Relaxed point defects in LiAsO3 (Pnna)

Each is one defect in a periodic cell, named by the atoms that it adds and removes. Nearby atoms may have rearranged, and its site needn't be the most stable one. Unless it was free, the lattice is the bulk crystal's, which may come from another functional.

One interstitial H atom (As24HLi24O72, charge +1), loosely relaxed in r2SCAN+rVV10:
121
Lattice="-4.7975 4.6737 7.9217 4.7975 -4.6737 7.9217 9.5949 4.6737 0" pbc="T T T"
O 2.76 0.887 0.637
As 1.198 -0.022 0.75
Li 3.604 2.323 1.529
O 5.266 1.124 1.972
O 0.484 1.158 1.974
O 6.719 3.484 1.973
Li 3.592 0.004 2.43
Li 8.392 4.66 2.397
As 1.204 2.332 3.192
As 5.998 2.319 3.2
O 2.731 1.389 3.34
O 7.529 1.385 3.341
O 4.472 3.275 3.324
O 7.527 6.043 3.345
O 9.261 3.29 3.356
O 2.068 -1.401 4.583
O 0.338 1.389 4.582
O 5.134 1.38 4.571
O 9.922 1.4 4.603
O 2.076 3.285 4.564
O 6.864 3.282 4.581
O 5.12 6.052 4.588
As 3.594 -2.344 4.725
As -1.198 2.329 4.69
As 3.616 2.341 4.693
As 8.39 2.342 4.71
Li 1.232 -0.007 5.447
Li 6 0.001 5.521
Li 1.212 4.685 5.497
Li 5.974 4.66 5.504
O 2.88 1.176 5.93
O -0.475 3.49 5.92
O 4.327 3.503 5.932
O 2.87 5.835 5.947
O 7.661 5.843 5.946
O 4.305 -1.166 5.95
O 7.677 1.191 5.951
O 12.467 1.173 5.954
O 9.128 3.566 5.954
Li 1.302 2.364 6.186
Li 5.993 -2.339 6.385
Li 5.991 2.334 6.36
Li 10.793 2.346 6.391
Li 5.975 7.003 6.366
As 3.599 0.021 7.166
As 8.395 0.002 7.175
As -1.214 4.646 7.151
As 3.597 4.661 7.169
As 8.336 4.669 7.163
O 5.137 -3.74 7.306
O 2.005 -0.854 7.282
O 6.86 -0.94 7.297
O 9.925 0.95 7.31
O 5.127 0.956 7.302
O -2.737 3.702 7.294
O 2.072 3.697 7.294
O 6.852 3.708 7.321
O 0.319 5.571 7.318
O 5.127 5.609 7.31
O 0.294 1.156 7.364
H 0.014 2.036 7.797
O 9.264 -0.95 8.537
O 4.454 -0.939 8.533
O 7.529 0.947 8.545
O 12.327 0.94 8.542
O -0.307 3.595 8.485
O 4.462 3.715 8.545
O 9.295 3.799 8.504
O 2.72 5.598 8.535
O 7.521 5.627 8.542
O 4.464 8.387 8.542
O 2.743 0.962 8.568
As 5.996 0.004 8.668
As 10.796 -0.007 8.67
As 1.206 4.635 8.67
As 5.979 4.672 8.69
As 1.256 -0.012 8.757
Li 8.411 2.35 9.447
Li 3.622 -2.352 9.466
Li 3.612 2.339 9.502
Li 3.59 6.994 9.459
Li -1.288 2.349 9.604
O 1.943 -1.195 9.911
O 6.719 -1.179 9.887
O 0.479 1.154 9.924
O 5.275 1.163 9.907
O 10.072 1.166 9.899
O -2.884 3.494 9.914
O 1.924 3.482 9.906
O 6.722 3.507 9.904
O 5.261 5.836 9.916
Li 8.39 -0.002 10.324
Li 3.588 4.665 10.336
Li 3.636 0.011 10.356
Li 8.379 4.665 10.359
As 5.996 2.334 11.137
As 10.785 2.305 11.149
As 5.982 7.004 11.146
O 4.466 -1.406 11.247
As 1.202 2.342 11.16
O 2.724 1.384 11.28
O 7.525 1.387 11.267
O -0.338 3.274 11.264
O 4.464 3.279 11.264
O 9.269 3.272 11.252
O 7.519 6.06 11.271
O 2.067 -1.405 12.494
O 0.33 1.391 12.514
O 5.128 1.387 12.509
O 2.069 3.285 12.513
O 6.865 3.283 12.5
As 3.603 2.336 12.64
As 8.389 2.331 12.636
Li 1.196 -0.009 13.427
Li 5.996 4.668 13.441
O 2.874 1.162 13.872
O 4.32 3.503 13.868
O 9.118 3.502 13.857
Li 5.987 2.322 14.32
As 8.398 4.665 15.094
O 6.864 3.724 15.222

One interstitial H atom (As24HLi24O72, charge -1), loosely relaxed in r2SCAN+rVV10:
121
Lattice="-4.7975 4.6737 7.9217 4.7975 -4.6737 7.9217 9.5949 4.6737 0" pbc="T T T"
O 2.72 0.964 0.629
As 1.198 0.003 0.755
Li 3.602 2.336 1.562
O 0.469 1.166 1.988
O 5.265 1.193 1.992
O 6.719 3.53 2.012
Li 3.579 -0.018 2.4
Li 8.398 4.69 2.484
As 1.183 2.342 3.221
As 6.006 2.346 3.234
O 2.724 1.396 3.333
O 7.508 1.374 3.342
O 9.27 3.228 3.281
O 7.523 6.145 3.294
O 4.473 3.292 3.366
O 2.065 -1.424 4.548
O 9.937 1.251 4.458
O 0.303 1.439 4.574
O 5.119 1.383 4.58
O 2.065 3.292 4.575
O 6.9 3.262 4.624
O 5.158 6.115 4.574
As 3.592 -2.348 4.691
As 3.579 2.328 4.713
As 8.46 2.281 4.698
As -1.235 2.46 4.683
Li 1.164 -0.033 5.467
Li 5.981 -0.012 5.515
Li 1.22 4.68 5.529
Li 6.099 4.775 5.451
O 9.318 3.275 5.827
O 4.317 -1.181 5.932
O 7.675 1.114 5.927
O 12.469 1.147 5.933
O 2.865 1.152 5.922
O -0.457 3.629 5.906
O 7.611 6.15 5.868
O 4.289 3.471 5.951
O 2.906 5.828 5.951
Li 5.895 2.316 6.192
Li 5.977 -2.325 6.375
Li 1.166 2.342 6.357
Li 10.849 2.304 6.386
Li 5.985 7.004 6.459
As 8.414 4.648 7.096
As 3.589 -0.012 7.161
As 8.402 -0.007 7.164
As 3.592 4.647 7.187
As -1.2 4.706 7.169
O 5.117 -3.717 7.311
O 2.081 -0.954 7.281
O 6.875 -0.95 7.332
O 5.128 0.92 7.285
O 9.933 0.932 7.298
O 0.381 0.965 7.321
O 2.035 3.745 7.299
O -2.733 3.76 7.292
O 5.194 5.472 7.26
O 0.316 5.671 7.332
O 6.545 3.278 7.6
H 6.851 2.472 8.092
O 4.472 -0.968 8.533
O 2.753 0.938 8.534
O 7.505 0.991 8.545
O 12.322 0.957 8.537
O -0.342 3.752 8.538
O 2.703 5.667 8.514
O 4.467 8.397 8.533
O 9.245 -0.917 8.574
As 1.194 0.008 8.647
O 9.322 3.704 8.598
O 7.41 5.53 8.645
As 5.982 -0.016 8.683
As 10.793 0.016 8.692
O 4.327 3.761 8.651
As 5.941 4.595 8.746
As 1.19 4.704 8.677
Li -1.229 2.297 9.371
Li 3.584 -2.334 9.482
Li 3.561 2.317 9.511
Li 3.59 7.019 9.493
Li 8.479 2.337 9.57
O 1.945 -1.15 9.859
O 6.727 -1.163 9.907
O 0.48 1.194 9.898
O 5.266 1.168 9.904
O 10.067 1.182 9.911
O -2.871 3.491 9.88
O 1.903 3.532 9.909
O 5.21 5.836 9.872
O 6.686 3.495 10.034
Li 3.557 0.008 10.314
Li 8.403 -0.004 10.35
Li 8.394 4.681 10.253
Li 3.578 4.655 10.358
As 1.184 2.342 11.124
As 10.803 2.416 11.11
As 5.997 6.953 11.094
O 4.486 -1.334 11.235
As 5.984 2.305 11.185
O 7.546 6.04 11.245
O 2.724 1.41 11.257
O 7.526 1.366 11.293
O -0.337 3.293 11.267
O 4.457 3.267 11.302
O 9.226 3.298 11.252
O 2.056 -1.211 12.366
O 0.329 1.392 12.5
O 5.107 1.364 12.521
O 2.056 3.289 12.507
As 3.579 2.337 12.644
As 8.409 2.335 12.644
O 6.854 3.234 12.571
Li 6.006 4.661 13.437
Li 1.175 0.008 13.457
O 2.848 1.206 13.88
O 4.325 3.485 13.886
O 9.123 3.5 13.879
Li 6.025 2.336 14.306
As 8.389 4.673 15.102
O 6.862 3.722 15.254

One interstitial H atom (As24HLi24O72, atomic moments summing to 0.9 μB), loosely relaxed in r2SCAN+rVV10:
121
Lattice="-4.7975 4.6737 7.9217 4.7975 -4.6737 7.9217 9.5949 4.6737 0" pbc="T T T"
O 2.718 0.952 0.622
As 1.192 0.001 0.751
Li 3.592 2.339 1.542
O 0.467 1.173 1.979
O 5.263 1.184 1.978
O 6.709 3.519 1.993
Li 3.583 -0.011 2.402
Li 8.393 4.684 2.436
As 1.185 2.344 3.207
As 5.991 2.34 3.212
O 2.718 1.396 3.329
O 7.511 1.387 3.334
O 9.259 3.26 3.306
O 7.521 6.096 3.321
O 4.463 3.286 3.352
O 9.927 1.332 4.524
O 2.061 -1.41 4.57
O 0.32 1.411 4.576
O 5.114 1.379 4.57
O 2.059 3.287 4.573
O 6.868 3.269 4.602
O 5.138 6.084 4.581
As 3.595 -2.344 4.705
As 3.578 2.328 4.701
As 8.417 2.315 4.694
As -1.214 2.383 4.697
Li 1.203 -0.008 5.475
Li 5.983 -0.013 5.508
Li 1.2 4.669 5.527
Li 6.021 4.716 5.456
O 4.316 -1.175 5.94
O 7.668 1.149 5.926
O 2.863 1.158 5.929
O 12.465 1.156 5.935
O 9.204 3.403 5.876
O -0.474 3.549 5.931
O 4.295 3.483 5.94
O 7.646 5.959 5.902
O 2.891 5.831 5.953
Li 5.876 2.308 6.189
Li 5.987 -2.328 6.388
Li 1.191 2.341 6.352
Li 10.815 2.333 6.373
Li 5.994 6.991 6.427
As 8.456 4.691 7.146
As 3.594 -0.004 7.166
As 8.401 0.008 7.158
As 3.587 4.647 7.178
As -1.206 4.684 7.172
O 5.118 -3.727 7.304
O 2.072 -0.945 7.302
O 6.873 -0.927 7.325
O 5.123 0.944 7.291
O 0.375 0.975 7.332
O 9.928 0.953 7.295
O -2.736 3.734 7.3
O 2.045 3.728 7.302
O 5.182 5.498 7.275
O 0.321 5.635 7.314
O 6.674 3.387 7.49
H 6.986 2.547 7.946
O 4.472 -0.95 8.535
O 2.748 0.946 8.545
O 7.5 1.032 8.517
O 12.32 0.956 8.54
O -0.344 3.736 8.544
O 2.717 5.634 8.526
O 4.46 8.396 8.539
O 9.235 -0.903 8.567
O 4.376 3.73 8.613
O 9.308 3.717 8.583
O 7.445 5.545 8.576
As 1.216 0.005 8.684
As 5.985 0.008 8.678
As 10.789 0.016 8.681
As 5.94 4.619 8.74
As 1.188 4.683 8.676
Li -1.225 2.314 9.422
Li 3.593 -2.332 9.474
Li 3.567 2.32 9.518
Li 3.582 7.015 9.484
Li 8.477 2.328 9.589
O 1.944 -1.157 9.901
O 6.724 -1.147 9.901
O 0.475 1.178 9.908
O 5.264 1.173 9.908
O 10.069 1.181 9.91
O -2.879 3.495 9.892
O 1.905 3.518 9.912
O 5.233 5.835 9.892
O 6.698 3.495 9.979
Li 3.583 0.006 10.334
Li 8.397 -0.009 10.35
Li 8.398 4.68 10.306
Li 3.568 4.655 10.351
As 1.184 2.34 11.136
As 10.798 2.372 11.133
As 5.991 6.99 11.117
O 4.469 -1.366 11.249
As 5.986 2.314 11.173
O 2.722 1.401 11.265
O 7.526 1.378 11.28
O -0.341 3.288 11.269
O 4.46 3.274 11.292
O 9.245 3.29 11.265
O 7.528 6.055 11.251
O 2.058 -1.322 12.455
O 0.327 1.388 12.505
O 5.113 1.371 12.517
O 2.059 3.284 12.511
O 6.856 3.254 12.544
As 3.585 2.333 12.647
As 8.4 2.332 12.646
Li 6.002 4.671 13.435
Li 1.181 -0.001 13.454
O 2.857 1.183 13.874
O 4.32 3.496 13.88
O 9.116 3.495 13.878
Li 6.008 2.334 14.303
As 8.386 4.672 15.1
O 6.853 3.728 15.239
